Relaxed structures from a DFT study of HF adsorbed on hydroxylated β-Ga2O3(010), with 5.8 terminal OH and 5.8 bridging OH per nm²

They can include metastable forms and reference structures, such as a clean host or a free molecule. Learned potentials proposed many of the starting structures, and made any amorphous part.

A slab (FGa48H33O88), relaxed in r2SCAN+rVV10 with the first 64 atoms held:
170
Lattice="11.595 0 0 -2.9132 11.8541 0 0 0 29" pbc="T T F"
H 0.086 2.013 5
H 5.877 2.017 5.003
H 3.481 5.823 5.08
H 9.279 5.826 5.08
H 0.776 6.104 5.14
H 6.575 6.106 5.142
H 3.143 9.469 5.338
H 8.938 9.467 5.337
O 2.661 6.245 5.365
O 8.458 6.245 5.366
O -0.102 5.953 5.536
O 5.697 5.956 5.538
O 2.764 10.25 5.752
O 8.56 10.249 5.751
O -0.211 1.915 5.909
O 5.583 1.913 5.912
H -0.789 7.461 6.334
H 5.008 7.463 6.335
H 4.661 0.448 6.402
H 10.461 0.448 6.402
H -1.98 11.414 6.382
H 3.818 11.414 6.382
H 4.384 3.201 6.571
H 10.173 3.206 6.567
Ga 0.117 4.928 7.009
Ga 5.914 4.929 7.009
Ga 2.827 6.977 6.999
Ga 8.624 6.977 7
O 1.466 0.061 7.066
O 7.263 0.061 7.067
O -1.32 7.886 7.054
O 4.476 7.888 7.054
O 1.3 11.826 7.138
O 7.098 11.827 7.137
O 1.547 3.789 7.156
O 7.344 3.789 7.156
O 4.306 3.982 7.152
O 10.102 3.982 7.155
O 1.374 8.075 7.207
O 7.172 8.075 7.207
Ga 1.709 9.922 7.244
Ga 7.506 9.922 7.244
Ga 1.116 1.959 7.26
Ga 6.912 1.959 7.261
Ga 2.921 4.041 8.534
Ga 8.717 4.042 8.535
Ga 4.236 1.048 8.644
Ga 10.034 1.049 8.644
O 2.686 2.036 8.598
O 8.483 2.036 8.598
O 0.06 5.902 8.586
O 5.857 5.903 8.587
O 2.857 5.961 8.554
O 8.654 5.961 8.554
Ga -0.029 7.827 8.558
Ga 5.768 7.827 8.558
O 0.17 9.835 8.603
O 5.967 9.835 8.604
Ga -1.381 10.825 8.586
Ga 4.416 10.825 8.587
O 2.834 9.941 8.747
O 8.632 9.941 8.747
O 0.025 1.931 8.768
O 5.823 1.93 8.769
O 4.149 3.986 10.049
O 9.947 3.978 10.048
O -1.291 7.879 10.041
O 4.504 7.878 10.05
O 1.544 3.85 10.129
O 7.335 3.852 10.134
Ga -0.036 4.836 10.068
Ga 5.76 4.846 10.075
Ga 2.897 6.997 10.077
Ga 8.695 7.006 10.071
O 1.331 8.011 10.138
O 7.126 8.013 10.142
O 4.28 0.046 10.189
O 10.069 0.047 10.186
Ga 1.334 1.868 10.216
Ga 7.123 1.872 10.221
Ga 1.552 9.991 10.213
Ga 7.344 9.991 10.208
O -1.4 11.812 10.155
O 4.396 11.816 10.157
O 2.777 2.052 11.647
Ga 2.978 4.042 11.562
Ga 8.778 4.046 11.562
O 0.054 5.896 11.572
O 5.844 5.909 11.581
O 2.829 5.969 11.605
O 8.612 5.96 11.587
Ga -0.119 7.812 11.565
Ga 5.665 7.823 11.576
O 0.096 9.797 11.647
O 5.888 9.796 11.642
Ga 4.352 1.06 11.737
Ga 10.148 1.078 11.719
O 0.172 1.923 11.732
O 5.967 1.924 11.743
O 8.568 2.068 11.658
O 2.715 9.93 11.744
O 8.507 9.94 11.739
Ga -1.473 10.809 11.708
Ga 4.321 10.815 11.711
O 4.288 3.995 12.994
O 10.082 4.016 13.006
O -1.409 7.845 13.016
O 1.627 3.88 13.148
Ga 0.088 4.885 13.093
Ga 5.864 4.897 13.1
Ga 8.613 6.945 13.135
O 4.407 7.844 13.086
O 10.066 0.053 13.24
Ga 1.406 1.886 13.248
O 7.425 3.919 13.175
Ga 2.812 6.97 13.151
O 1.246 7.94 13.162
O 7.063 7.94 13.174
Ga 1.443 9.953 13.228
Ga 7.257 9.986 13.219
O 4.275 0.025 13.259
Ga 7.2 1.904 13.257
O -1.434 11.821 13.257
O 4.353 11.835 13.259
Ga 3.216 3.956 14.512
Ga 8.999 3.998 14.52
Ga -0.303 7.848 14.534
Ga 5.608 7.861 14.536
O 5.857 9.735 14.528
O 0.019 1.966 14.64
O 5.808 1.972 14.641
O 2.782 2.137 14.621
O 8.566 2.167 14.638
O 2.82 5.832 14.619
O 0.094 5.949 14.615
O 5.832 5.944 14.634
O 0.045 9.691 14.586
O 8.629 5.889 14.682
O 2.755 9.839 14.712
O 8.54 9.909 14.739
Ga 4.211 1.006 14.838
Ga 10.001 1.032 14.813
Ga -1.398 10.803 14.81
Ga 4.382 10.787 14.785
H -0.026 2.738 15.231
H 5.83 2.683 15.302
H 5.355 5.414 15.327
H -0.368 5.463 15.34
H 9.16 6.403 15.364
H 2.878 6.198 15.545
H 2.231 10.208 15.458
H 8.004 10.334 15.453
O 4.482 4.041 15.905
O 10.319 4.043 15.87
O -1.382 7.517 16.007
O 5.072 7.866 16.341
O 1.559 11.821 16.288
O 7.299 11.849 16.274
H -1.748 8.293 16.439
O -1.216 11.543 16.436
O 4.548 11.41 16.466
H 0.888 0.126 16.726
H 4.135 4.382 16.737
H 5.053 8.758 16.709
H 0.696 11.665 16.708
H 6.423 11.685 16.667
H 10.022 4.048 16.784
H 4.089 7.179 16.759
H 3.714 11.778 16.788
F 3.243 6.555 17.001

A slab (FGa48H33O88), relaxed in r2SCAN+rVV10 with the first 64 atoms held:
170
Lattice="11.595 0 0 -2.9132 11.8541 0 0 0 29" pbc="T T F"
H 0.086 2.013 5
H 5.877 2.017 5.003
H 3.481 5.823 5.08
H 9.279 5.826 5.08
H 0.776 6.104 5.14
H 6.575 6.106 5.142
H 3.143 9.469 5.338
H 8.938 9.467 5.337
O 2.661 6.245 5.365
O 8.458 6.245 5.366
O -0.102 5.953 5.536
O 5.697 5.956 5.538
O 2.764 10.25 5.752
O 8.56 10.249 5.751
O -0.211 1.915 5.909
O 5.583 1.913 5.912
H -0.789 7.461 6.334
H 5.008 7.463 6.335
H 4.661 0.448 6.402
H 10.461 0.448 6.402
H -1.98 11.414 6.382
H 3.818 11.414 6.382
H 4.384 3.201 6.571
H 10.173 3.206 6.567
Ga 0.117 4.928 7.009
Ga 5.914 4.929 7.009
Ga 2.827 6.977 6.999
Ga 8.624 6.977 7
O 1.466 0.061 7.066
O 7.263 0.061 7.067
O -1.32 7.886 7.054
O 4.476 7.888 7.054
O 1.3 11.826 7.138
O 7.098 11.827 7.137
O 1.547 3.789 7.156
O 7.344 3.789 7.156
O 4.306 3.982 7.152
O 10.102 3.982 7.155
O 1.374 8.075 7.207
O 7.172 8.075 7.207
Ga 1.709 9.922 7.244
Ga 7.506 9.922 7.244
Ga 1.116 1.959 7.26
Ga 6.912 1.959 7.261
Ga 2.921 4.041 8.534
Ga 8.717 4.042 8.535
Ga 4.236 1.048 8.644
Ga 10.034 1.049 8.644
O 2.686 2.036 8.598
O 8.483 2.036 8.598
O 0.06 5.902 8.586
O 5.857 5.903 8.587
O 2.857 5.961 8.554
O 8.654 5.961 8.554
Ga -0.029 7.827 8.558
Ga 5.768 7.827 8.558
O 0.17 9.835 8.603
O 5.967 9.835 8.604
Ga -1.381 10.825 8.586
Ga 4.416 10.825 8.587
O 2.834 9.941 8.747
O 8.632 9.941 8.747
O 0.025 1.931 8.768
O 5.823 1.93 8.769
O -1.288 7.89 10.037
O 4.507 7.874 10.046
O 7.341 3.849 10.129
O 1.537 3.852 10.132
O 4.147 3.984 10.052
O 9.943 3.979 10.057
Ga -0.042 4.842 10.074
Ga 5.765 4.836 10.069
Ga 2.896 7.005 10.067
Ga 8.703 7.009 10.063
O 1.331 8.018 10.135
O 7.127 8.009 10.142
O 10.074 0.043 10.186
O 4.278 0.054 10.192
Ga 1.327 1.87 10.221
Ga 7.128 1.873 10.219
Ga 1.55 9.998 10.213
Ga 7.345 9.988 10.213
O -1.408 11.814 10.157
O 4.396 11.813 10.157
O 8.573 2.053 11.648
Ga 8.781 4.049 11.584
Ga 2.967 4.051 11.56
O 0.035 5.904 11.577
O 5.847 5.885 11.586
O 2.802 5.969 11.586
O 8.621 5.973 11.578
Ga -0.114 7.827 11.561
Ga 5.675 7.801 11.568
O 0.099 9.818 11.64
Ga 4.349 1.077 11.733
Ga 10.151 1.064 11.728
O 0.167 1.931 11.741
O 5.967 1.937 11.744
O 2.769 2.069 11.656
O 5.89 9.781 11.653
O 2.714 9.933 11.745
O 8.502 9.922 11.747
Ga -1.483 10.807 11.711
Ga 4.326 10.805 11.706
O 4.243 4.032 13.022
O 10.049 4.013 13.046
O 4.419 7.783 13.048
O -1.401 7.894 13.005
O 7.441 3.915 13.14
Ga 5.862 4.838 13.085
Ga 0.038 4.894 13.102
Ga 2.788 6.979 13.121
Ga 8.629 6.98 13.106
O 1.242 7.966 13.144
O 10.07 0.024 13.241
Ga 7.235 1.885 13.236
O 1.604 3.916 13.183
O 7.039 7.915 13.197
Ga 1.443 9.983 13.227
Ga 7.243 9.96 13.238
O 4.284 0.06 13.265
Ga 1.398 1.892 13.261
O -1.438 11.827 13.255
O 4.369 11.816 13.253
Ga 3.129 4.008 14.521
Ga 5.548 7.831 14.54
Ga -0.292 7.872 14.525
O 5.829 2.042 14.608
O 8.586 2.137 14.607
O 2.778 2.16 14.617
Ga 8.944 4.001 14.598
O 0.094 5.976 14.607
O 8.694 5.956 14.641
O 0.055 9.716 14.584
O 5.841 9.69 14.579
O 0.024 1.957 14.656
O 5.91 5.783 14.739
O 2.813 5.937 14.662
O 2.747 9.873 14.725
O 8.543 9.902 14.743
Ga 10.01 1.014 14.81
Ga 4.235 1.073 14.828
Ga -1.398 10.813 14.809
Ga 4.393 10.794 14.801
H -0.082 2.761 15.204
H 5.185 5.361 15.315
H -0.366 5.488 15.332
H 3.342 6.422 15.349
H 9.202 6.471 15.336
H 6.135 2.501 15.402
H 2.216 10.278 15.449
H 6.851 5.015 15.528
H 8.009 10.324 15.461
O 10.358 4.044 15.857
O 4.32 4.149 15.96
F 7.35 4.256 15.989
O 4.531 7.497 16.043
O -1.335 7.56 16.028
O 4.484 0.037 16.286
O 7.307 11.824 16.269
H -1.707 8.344 16.442
O -1.208 11.545 16.438
O 4.525 11.529 16.435
H 4.208 8.295 16.472
H 0.9 0.14 16.725
H 0.699 11.733 16.691
H 6.436 11.678 16.678
H 3.666 11.846 16.746
H 10.079 4.035 16.777
H 3.937 4.386 16.808

A slab (FGa48H33O88), relaxed in r2SCAN+rVV10 with the first 64 atoms held:
170
Lattice="11.595 0 0 -2.9132 11.8541 0 0 0 29" pbc="T T F"
H 0.086 2.013 5
H 5.877 2.017 5.003
H 3.481 5.823 5.08
H 9.279 5.826 5.08
H 0.776 6.104 5.14
H 6.575 6.106 5.142
H 3.143 9.469 5.338
H 8.938 9.467 5.337
O 2.661 6.245 5.365
O 8.458 6.245 5.366
O -0.102 5.953 5.536
O 5.697 5.956 5.538
O 2.764 10.25 5.752
O 8.56 10.249 5.751
O -0.211 1.915 5.909
O 5.583 1.913 5.912
H -0.789 7.461 6.334
H 5.008 7.463 6.335
H 4.661 0.448 6.402
H 10.461 0.448 6.402
H -1.98 11.414 6.382
H 3.818 11.414 6.382
H 4.384 3.201 6.571
H 10.173 3.206 6.567
Ga 0.117 4.928 7.009
Ga 5.914 4.929 7.009
Ga 2.827 6.977 6.999
Ga 8.624 6.977 7
O 1.466 0.061 7.066
O 7.263 0.061 7.067
O -1.32 7.886 7.054
O 4.476 7.888 7.054
O 1.3 11.826 7.138
O 7.098 11.827 7.137
O 1.547 3.789 7.156
O 7.344 3.789 7.156
O 4.306 3.982 7.152
O 10.102 3.982 7.155
O 1.374 8.075 7.207
O 7.172 8.075 7.207
Ga 1.709 9.922 7.244
Ga 7.506 9.922 7.244
Ga 1.116 1.959 7.26
Ga 6.912 1.959 7.261
Ga 2.921 4.041 8.534
Ga 8.717 4.042 8.535
Ga 4.236 1.048 8.644
Ga 10.034 1.049 8.644
O 2.686 2.036 8.598
O 8.483 2.036 8.598
O 0.06 5.902 8.586
O 5.857 5.903 8.587
O 2.857 5.961 8.554
O 8.654 5.961 8.554
Ga -0.029 7.827 8.558
Ga 5.768 7.827 8.558
O 0.17 9.835 8.603
O 5.967 9.835 8.604
Ga -1.381 10.825 8.586
Ga 4.416 10.825 8.587
O 2.834 9.941 8.747
O 8.632 9.941 8.747
O 0.025 1.931 8.768
O 5.823 1.93 8.769
O -1.293 7.879 10.039
O 4.507 7.878 10.042
O 1.543 3.849 10.131
O 7.339 3.85 10.134
O 4.15 3.981 10.053
O 9.947 3.981 10.053
Ga -0.034 4.838 10.07
Ga 5.762 4.842 10.074
Ga 2.9 7.002 10.073
Ga 8.695 7.002 10.072
O 1.332 8.011 10.136
O 7.126 8.011 10.141
O 4.279 0.048 10.187
O 10.07 0.048 10.188
Ga 1.331 1.871 10.211
Ga 7.126 1.872 10.222
Ga 1.551 9.992 10.213
Ga 7.342 9.991 10.21
O -1.403 11.814 10.152
O 4.396 11.817 10.158
O 2.778 2.056 11.646
Ga 2.988 4.048 11.573
Ga 8.779 4.044 11.567
O 0.043 5.897 11.576
O 5.842 5.895 11.583
O 2.813 5.966 11.594
O 8.613 5.959 11.592
Ga -0.121 7.815 11.561
Ga 5.67 7.815 11.571
O 0.097 9.796 11.638
Ga 4.36 1.066 11.73
Ga 10.148 1.062 11.731
O 0.167 1.927 11.733
O 5.972 1.933 11.748
O 8.574 2.065 11.664
O 5.887 9.803 11.65
O 2.712 9.944 11.745
O 8.497 9.939 11.742
Ga -1.477 10.793 11.695
Ga 4.321 10.82 11.716
O 4.264 4.009 13.036
O 10.084 4.006 13.022
O 4.382 7.849 13.023
O -1.422 7.863 13.008
Ga 0.084 4.872 13.09
Ga 5.855 4.882 13.106
Ga 2.798 6.961 13.139
Ga 8.593 6.966 13.129
O 4.279 0.036 13.249
Ga 1.429 1.874 13.213
O 1.64 3.907 13.153
O 7.429 3.915 13.185
O 7.036 7.944 13.163
O 1.246 7.958 13.156
Ga 1.452 9.967 13.231
Ga 7.235 9.965 13.229
O -1.42 11.808 13.234
O 10.066 0.044 13.262
Ga 7.214 1.905 13.268
O 4.367 11.838 13.267
Ga 9.003 4.007 14.528
Ga -0.299 7.875 14.511
Ga 5.494 7.85 14.536
O 0.055 1.978 14.611
O 2.771 2.138 14.607
O 8.607 2.179 14.64
Ga 3.138 3.991 14.553
O 5.893 5.946 14.628
O 0.096 5.98 14.579
O 0.044 9.711 14.584
O 5.842 9.699 14.585
O 5.827 1.973 14.658
O 2.836 5.901 14.676
O 8.653 5.903 14.675
O 2.744 9.905 14.745
O 8.54 9.885 14.731
Ga 4.213 1.031 14.815
Ga 10.04 1.045 14.829
Ga -1.411 10.811 14.794
Ga 4.399 10.808 14.812
H 5.742 2.761 15.227
H 5.412 5.473 15.348
H -0.338 5.563 15.344
H 9.188 6.424 15.346
H 0.525 2.212 15.428
H 3.357 6.399 15.368
H 2.208 10.325 15.461
H 8.006 10.291 15.452
O 4.475 4.032 15.885
O 10.187 4.117 16.046
O -1.345 7.516 16.011
O 4.442 7.532 16.029
O 10.271 0.016 16.295
H -0.004 3.886 16.309
O 1.512 11.846 16.276
F 0.983 3.75 16.409
H -1.717 8.289 16.445
H 4.067 8.315 16.441
O -1.284 11.585 16.412
O 4.59 11.551 16.437
H 6.694 0.135 16.727
H 0.644 11.702 16.689
H 6.483 11.723 16.698
H 4.155 4.005 16.791
H 9.77 4.456 16.844
H -2.154 11.835 16.752

A slab (FGa48H33O88), relaxed in r2SCAN+rVV10 with the first 64 atoms held:
170
Lattice="11.595 0 0 -2.9132 11.8541 0 0 0 29" pbc="T T F"
H 0.086 2.013 5
H 5.877 2.017 5.003
H 3.481 5.823 5.08
H 9.279 5.826 5.08
H 0.776 6.104 5.14
H 6.575 6.106 5.142
H 3.143 9.469 5.338
H 8.938 9.467 5.337
O 2.661 6.245 5.365
O 8.458 6.245 5.366
O -0.102 5.953 5.536
O 5.697 5.956 5.538
O 2.764 10.25 5.752
O 8.56 10.249 5.751
O -0.211 1.915 5.909
O 5.583 1.913 5.912
H -0.789 7.461 6.334
H 5.008 7.463 6.335
H 4.661 0.448 6.402
H 10.461 0.448 6.402
H -1.98 11.414 6.382
H 3.818 11.414 6.382
H 4.384 3.201 6.571
H 10.173 3.206 6.567
Ga 0.117 4.928 7.009
Ga 5.914 4.929 7.009
Ga 2.827 6.977 6.999
Ga 8.624 6.977 7
O 1.466 0.061 7.066
O 7.263 0.061 7.067
O -1.32 7.886 7.054
O 4.476 7.888 7.054
O 1.3 11.826 7.138
O 7.098 11.827 7.137
O 1.547 3.789 7.156
O 7.344 3.789 7.156
O 4.306 3.982 7.152
O 10.102 3.982 7.155
O 1.374 8.075 7.207
O 7.172 8.075 7.207
Ga 1.709 9.922 7.244
Ga 7.506 9.922 7.244
Ga 1.116 1.959 7.26
Ga 6.912 1.959 7.261
Ga 2.921 4.041 8.534
Ga 8.717 4.042 8.535
Ga 4.236 1.048 8.644
Ga 10.034 1.049 8.644
O 2.686 2.036 8.598
O 8.483 2.036 8.598
O 0.06 5.902 8.586
O 5.857 5.903 8.587
O 2.857 5.961 8.554
O 8.654 5.961 8.554
Ga -0.029 7.827 8.558
Ga 5.768 7.827 8.558
O 0.17 9.835 8.603
O 5.967 9.835 8.604
Ga -1.381 10.825 8.586
Ga 4.416 10.825 8.587
O 2.834 9.941 8.747
O 8.632 9.941 8.747
O 0.025 1.931 8.768
O 5.823 1.93 8.769
O 4.151 3.982 10.048
O -1.291 7.878 10.043
O 4.506 7.883 10.041
O 7.339 3.849 10.135
O 1.542 3.852 10.13
O 9.947 3.984 10.051
Ga -0.035 4.844 10.077
Ga 5.763 4.841 10.072
Ga 2.9 7.003 10.073
Ga 8.694 7.005 10.07
O 1.33 8.01 10.142
O 7.126 8.016 10.139
O 4.276 0.043 10.185
O 10.073 0.048 10.188
Ga 1.331 1.872 10.212
Ga 7.128 1.871 10.221
Ga 1.552 9.987 10.214
Ga 7.343 9.992 10.21
O -1.401 11.813 10.153
O 4.394 11.815 10.157
O 2.778 2.057 11.641
Ga 2.984 4.049 11.562
Ga 8.782 4.048 11.569
O 0.05 5.894 11.59
O 5.844 5.904 11.574
O 2.818 5.968 11.595
O 8.61 5.966 11.588
Ga -0.126 7.808 11.57
Ga 5.67 7.821 11.569
O 5.888 9.807 11.649
Ga 4.356 1.063 11.725
Ga 10.149 1.063 11.732
O 0.169 1.928 11.733
O 5.972 1.921 11.745
O 8.575 2.061 11.656
O 0.096 9.79 11.652
O 2.709 9.93 11.747
O 8.502 9.941 11.744
Ga -1.474 10.797 11.696
Ga 4.315 10.814 11.712
O 4.29 4.001 13.003
O 10.075 4.013 13.012
O -1.413 7.858 13.022
O 4.381 7.853 13.024
Ga 0.078 4.873 13.115
Ga 5.874 4.889 13.092
Ga 2.801 6.957 13.145
Ga 8.595 6.97 13.126
O 4.279 0.019 13.24
Ga 1.421 1.891 13.221
O 1.65 3.913 13.156
O 7.43 3.909 13.174
O 1.243 7.946 13.188
O 7.037 7.954 13.157
Ga 1.448 9.95 13.238
Ga 7.237 9.969 13.227
O -1.419 11.82 13.236
O 10.083 0.049 13.267
Ga 7.223 1.9 13.257
O 4.368 11.829 13.261
Ga 3.194 3.979 14.515
Ga 9.003 4.008 14.54
Ga -0.305 7.84 14.541
Ga 5.5 7.853 14.532
O 0.042 2.037 14.602
O 2.798 2.132 14.578
O 8.592 2.165 14.626
O 0.084 5.935 14.635
O 5.886 5.949 14.613
O 0.036 9.705 14.615
O 5.852 9.7 14.588
O 5.841 1.955 14.66
O 2.853 5.88 14.677
O 8.623 5.914 14.659
O 2.751 9.902 14.743
O 8.548 9.892 14.748
Ga 4.234 1.02 14.793
Ga 10.048 1.076 14.824
Ga -1.407 10.816 14.78
Ga 4.407 10.809 14.808
H 5.746 2.748 15.221
H 5.435 5.476 15.348
H 9.162 6.408 15.342
H 0.386 2.379 15.448
H -0.391 5.44 15.354
H 3.373 6.38 15.368
H 7.992 10.323 15.441
H 2.219 10.303 15.469
O 4.503 4.009 15.872
O 10.215 4.117 15.948
O -1.377 7.534 16.025
O 4.451 7.529 16.025
O 10.274 0.006 16.273
O 1.506 11.85 16.273
H -1.819 8.315 16.368
O 4.609 11.534 16.441
O -1.434 11.726 16.377
H 4.088 8.309 16.455
H 6.742 0.17 16.724
H 1.579 1.38 16.713
H -2.356 11.693 16.698
H 0.667 11.687 16.722
H 6.485 11.711 16.675
H 4.172 3.902 16.768
H 9.854 4.276 16.824
F 1.42 2.306 16.979

A slab (FGa48H33O88), relaxed in r2SCAN+rVV10 with the first 64 atoms held:
170
Lattice="11.595 0 0 -2.9132 11.8541 0 0 0 29" pbc="T T F"
H 0.086 2.013 5
H 5.877 2.017 5.003
H 3.481 5.823 5.08
H 9.279 5.826 5.08
H 0.776 6.104 5.14
H 6.575 6.106 5.142
H 3.143 9.469 5.338
H 8.938 9.467 5.337
O 2.661 6.245 5.365
O 8.458 6.245 5.366
O -0.102 5.953 5.536
O 5.697 5.956 5.538
O 2.764 10.25 5.752
O 8.56 10.249 5.751
O -0.211 1.915 5.909
O 5.583 1.913 5.912
H -0.789 7.461 6.334
H 5.008 7.463 6.335
H 4.661 0.448 6.402
H 10.461 0.448 6.402
H -1.98 11.414 6.382
H 3.818 11.414 6.382
H 4.384 3.201 6.571
H 10.173 3.206 6.567
Ga 0.117 4.928 7.009
Ga 5.914 4.929 7.009
Ga 2.827 6.977 6.999
Ga 8.624 6.977 7
O 1.466 0.061 7.066
O 7.263 0.061 7.067
O -1.32 7.886 7.054
O 4.476 7.888 7.054
O 1.3 11.826 7.138
O 7.098 11.827 7.137
O 1.547 3.789 7.156
O 7.344 3.789 7.156
O 4.306 3.982 7.152
O 10.102 3.982 7.155
O 1.374 8.075 7.207
O 7.172 8.075 7.207
Ga 1.709 9.922 7.244
Ga 7.506 9.922 7.244
Ga 1.116 1.959 7.26
Ga 6.912 1.959 7.261
Ga 2.921 4.041 8.534
Ga 8.717 4.042 8.535
Ga 4.236 1.048 8.644
Ga 10.034 1.049 8.644
O 2.686 2.036 8.598
O 8.483 2.036 8.598
O 0.06 5.902 8.586
O 5.857 5.903 8.587
O 2.857 5.961 8.554
O 8.654 5.961 8.554
Ga -0.029 7.827 8.558
Ga 5.768 7.827 8.558
O 0.17 9.835 8.603
O 5.967 9.835 8.604
Ga -1.381 10.825 8.586
Ga 4.416 10.825 8.587
O 2.834 9.941 8.747
O 8.632 9.941 8.747
O 0.025 1.931 8.768
O 5.823 1.93 8.769
O -1.288 7.874 10.044
O 4.504 7.881 10.042
O 1.542 3.85 10.133
O 7.34 3.851 10.135
O 4.147 3.979 10.05
O 9.945 3.986 10.06
Ga -0.035 4.841 10.074
Ga 5.761 4.835 10.064
Ga 2.902 6.995 10.082
Ga 8.697 7.001 10.073
O 1.331 8.005 10.142
O 7.13 8.012 10.134
O 4.395 11.82 10.148
O 4.276 0.045 10.188
O 10.075 0.049 10.186
Ga 1.329 1.872 10.22
Ga 7.129 1.876 10.213
Ga 1.548 9.986 10.21
Ga 7.35 9.991 10.211
O -1.399 11.816 10.156
O 8.576 2.063 11.646
Ga 2.977 4.04 11.568
Ga 8.789 4.053 11.588
O 0.044 5.886 11.589
O 5.834 5.9 11.563
O 2.82 5.957 11.608
O 8.603 5.97 11.598
Ga -0.119 7.805 11.569
Ga 5.679 7.818 11.563
O 5.895 9.798 11.634
Ga 4.35 1.058 11.732
Ga 10.157 1.071 11.723
O 0.172 1.94 11.745
O 5.963 1.931 11.738
O 2.774 2.057 11.654
O 0.098 9.794 11.65
O 2.709 9.93 11.739
O 8.516 9.943 11.738
Ga -1.468 10.812 11.71
Ga 4.323 10.795 11.684
O 4.291 3.977 13.007
O -1.4 7.846 13.024
O 4.393 7.841 13.025
O 10.036 4.028 13.069
Ga 0.05 4.87 13.114
Ga 5.867 4.869 13.067
Ga 8.599 6.977 13.135
O 10.088 0.037 13.24
Ga 7.227 1.883 13.212
O 1.63 3.91 13.185
O 7.424 3.904 13.166
Ga 2.813 6.941 13.165
O 1.26 7.933 13.174
O 7.058 7.991 13.15
Ga 1.45 9.956 13.226
Ga 7.257 9.975 13.225
O 4.386 11.814 13.217
O 4.279 0.034 13.259
Ga 1.425 1.898 13.258
O -1.429 11.83 13.259
Ga 3.221 3.984 14.533
O 5.893 5.985 14.534
Ga -0.28 7.844 14.532
Ga 5.514 7.885 14.523
O 8.581 2.13 14.597
O 2.82 2.151 14.61
Ga 8.889 3.999 14.598
O 0.12 5.944 14.63
O 0.056 9.694 14.582
O 5.845 9.733 14.591
O 5.912 1.936 14.698
O 0.048 1.969 14.662
O 2.914 5.869 14.705
O 8.632 5.941 14.69
O 2.754 9.877 14.738
O 8.548 9.909 14.745
Ga 4.258 1.044 14.829
Ga 10.027 1.036 14.799
Ga -1.386 10.805 14.804
Ga 4.385 10.82 14.773
H -0.057 2.775 15.203
H 6.406 5.614 15.271
H 6.479 1.644 15.438
H -0.349 5.475 15.358
H 3.491 6.336 15.376
H 9.192 6.438 15.358
H 2.205 10.296 15.444
H 8.014 10.325 15.463
O 10.28 4.04 15.881
F 4.327 3.938 15.994
O -1.337 7.535 16.029
O 4.528 7.538 16.046
H 6.093 3.829 16.131
O 7.025 4.138 16.22
O 10.205 0.007 16.276
O 1.545 11.835 16.283
O 4.405 11.786 16.309
H -1.714 8.325 16.426
H 4.114 8.309 16.443
O -1.2 11.528 16.439
H 0.929 0.163 16.715
H 0.662 11.696 16.674
H 3.535 11.741 16.735
H 6.421 11.73 16.683
H 10.036 3.92 16.801
H 7.12 4.423 17.134
